Relaxed crystal structures

HoRhSn (P-62m), relaxed in r2SCAN:
{"group": "P-62m", "cell": {"a": 7.538, "c": 3.776}, "sites": [["Ho", "3f", 0.5955, 0, 0], ["Sn", "3g", 0.2631, 0, 0.5], ["Rh", "2d", "1/3", "2/3", 0.5], ["Rh", "1a", 0, 0, 0]]}
